Relaxed structures: I4/mmm TiAl3(112) on Fd-3m LaNi2(100)

1 cell of TiAl3(112) on 1 of LaNi2(100), with [1-10] along [011]; the film is strained by +1.8% and −4.7% in the plane and +0.0% along its normal. The learned potential PET-MAD placed the film on the substrate, for up to three pairs of terminations. DFT then relaxed up to 6 Å on each side of the interface, with the rest of the substrate held and the rest of the film rigid, and the same atoms of each slab alone.

The interface (18 Al, 7 La, 14 Ni and 6 Ti atoms), relaxed in r2SCAN+rVV10:
45
Lattice="5.1454 0 0 0 5.1454 0 0 0 38.4" pbc="T T F"
La 2.571 5.134 6.72
Ni 0 1.243 7.808
Ni 0 3.894 7.815
La 2.573 2.563 8.582
Ni 1.337 5.142 9.473
Ni 3.805 5.142 9.475
La 0.002 2.573 10.416
Ni 2.574 1.291 11.302
Ni 2.574 3.853 11.3
La 0 0 12.203
Ni 1.286 2.573 13.113
Ni 3.859 2.573 13.113
La 2.573 5.127 14.05
Ni 0 1.286 14.895
Ni 0 3.885 14.887
La 2.572 2.541 15.855
Ni 1.26 0.024 16.738
Ni 3.886 0.024 16.738
La 0 2.651 17.593
Ni 2.573 1.279 18.515
Ni 2.573 3.945 18.51
Ti 0.001 0.107 20.179
Al 1.304 2.625 20.316
Al 3.843 2.625 20.316
Al 2.574 5.14 20.49
Al 0.001 1.507 22.582
Ti 2.574 1.557 22.647
Al 1.279 4.101 22.614
Al 3.868 4.101 22.614
Al 1.292 0.419 24.895
Al 3.862 0.419 24.894
Ti 0 2.989 24.895
Al 2.57 2.99 24.892
Al 1.289 1.885 27.176
Al 3.865 1.886 27.177
Ti 2.573 4.455 27.177
Al 5.143 4.456 27.174
Al 2.574 0.73 29.423
Ti 0.002 0.779 29.494
Al 1.293 3.343 29.457
Al 3.859 3.343 29.456
Ti 2.576 2.172 31.663
Al 1.312 4.819 31.747
Al 3.833 4.81 31.748
Al 0.004 2.389 31.776

The strained slab of I4/mmm TiAl3(112) alone (18 Al and 6 Ti atoms), relaxed in r2SCAN+rVV10:
24
Lattice="5.1454 0 0 0 5.1454 0 0 0 25.6" pbc="T T F"
Al 2.574 5.119 6.938
Al 1.255 2.673 7.054
Al 3.893 2.674 7.054
Ti 0.001 0.152 7.19
Ti 2.574 1.535 9.308
Al 0.002 1.589 9.404
Al 1.285 4.131 9.365
Al 3.862 4.13 9.365
Al 1.292 0.426 11.66
Al 3.862 0.426 11.659
Ti 0 2.996 11.66
Al 2.57 2.997 11.657
Al 1.289 1.892 13.941
Al 3.865 1.892 13.942
Ti 2.573 4.462 13.942
Al 5.143 4.463 13.939
Al 2.574 0.737 16.188
Al 1.293 3.349 16.222
Al 3.859 3.349 16.221
Ti 0.002 0.786 16.259
Ti 2.576 2.179 18.428
Al 0.004 2.395 18.541
Al 1.312 4.825 18.512
Al 3.833 4.816 18.513

The interface (18 Al, 7 La, 14 Ni and 6 Ti atoms), relaxed in r2SCAN+rVV10:
45
Lattice="5.1454 0 0 0 5.1454 0 0 0 40.32" pbc="T T F"
La 2.554 2.595 7.036
Ni 2.533 0.008 7.507
La 5.144 0.013 9.34
Ni 2.575 1.357 9.423
Ni 2.577 3.792 9.425
Ni 1.204 2.573 11.011
Ni 3.943 2.573 11.009
La 2.569 5.143 11.794
Ni 5.144 1.255 12.725
Ni 0 3.892 12.728
La 2.573 2.573 13.619
Ni 1.269 0.023 14.554
Ni 3.866 0.023 14.554
La 5.143 2.645 15.406
Ni 2.564 1.227 16.325
Ni 2.565 3.879 16.306
La 5.131 0.102 17.343
Ni 1.336 2.538 18.007
Ni 3.789 2.539 18.006
La 2.556 4.779 19.291
Ni 5.131 2.557 19.963
Ti 5.128 0.871 21.773
Al 1.266 3.363 21.881
Al 3.845 3.362 21.88
Al 2.555 0.771 22.038
Ti 2.556 2.304 24.212
Al 5.128 2.28 24.168
Al 1.258 4.846 24.2
Al 3.85 4.845 24.2
Al 1.273 1.169 26.479
Al 3.843 1.168 26.478
Al 2.551 3.739 26.477
Ti 5.127 3.738 26.479
Ti 2.554 0.059 28.761
Al 5.124 0.06 28.759
Al 1.27 2.635 28.76
Al 3.846 2.635 28.761
Al 2.555 1.48 31.008
Al 1.274 4.092 31.042
Al 3.84 4.092 31.041
Ti 5.128 1.528 31.079
Ti 2.557 2.921 33.248
Al 1.293 0.422 33.331
Al 3.814 0.414 33.332
Al 5.13 3.138 33.36

The interface (18 Al, 7 La, 14 Ni and 6 Ti atoms), relaxed in r2SCAN+rVV10:
45
Lattice="5.1454 0 0 0 5.1454 0 0 0 38.4" pbc="T T F"
Ni 0.004 1.285 6.851
La 2.572 2.581 6.893
Ni 0.002 3.862 6.854
Ni 1.368 0.001 8.377
Ni 3.78 0 8.379
La 0.001 2.571 9.183
Ni 2.575 1.32 10.104
Ni 2.573 3.825 10.102
La 0.002 5.143 10.993
Ni 1.286 2.573 11.915
Ni 3.859 2.573 11.915
La 2.573 0 12.825
Ni 5.145 1.289 13.713
Ni 5.141 3.858 13.718
La 2.572 2.572 14.719
Ni 1.304 5.144 15.491
Ni 3.775 5.144 15.469
La 0.01 2.561 16.384
Ni 2.501 1.296 17.612
Ni 2.49 3.843 17.617
La 4.988 5.119 17.855
Al 1.137 2.556 19.552
Al 2.399 5.137 19.849
Ti 3.694 2.644 20.008
Al 4.903 0.164 20.594
Al 2.365 1.416 22.216
Ti 1.108 4.016 22.378
Al 3.652 3.963 22.467
Al 4.957 1.566 22.599
Al 1.067 0.35 24.732
Ti 3.642 0.349 24.734
Al 2.358 2.924 24.733
Al 4.934 2.924 24.734
Ti 1.069 1.815 27.016
Al 3.639 1.816 27.014
Al 2.361 4.391 27.016
Al 4.93 4.39 27.015
Al 2.355 0.703 29.296
Al 4.934 0.702 29.297
Al 1.07 3.235 29.263
Ti 3.643 3.284 29.334
Ti 1.073 4.677 31.503
Al 2.329 2.169 31.587
Al 4.954 2.178 31.586
Al 3.645 4.893 31.615
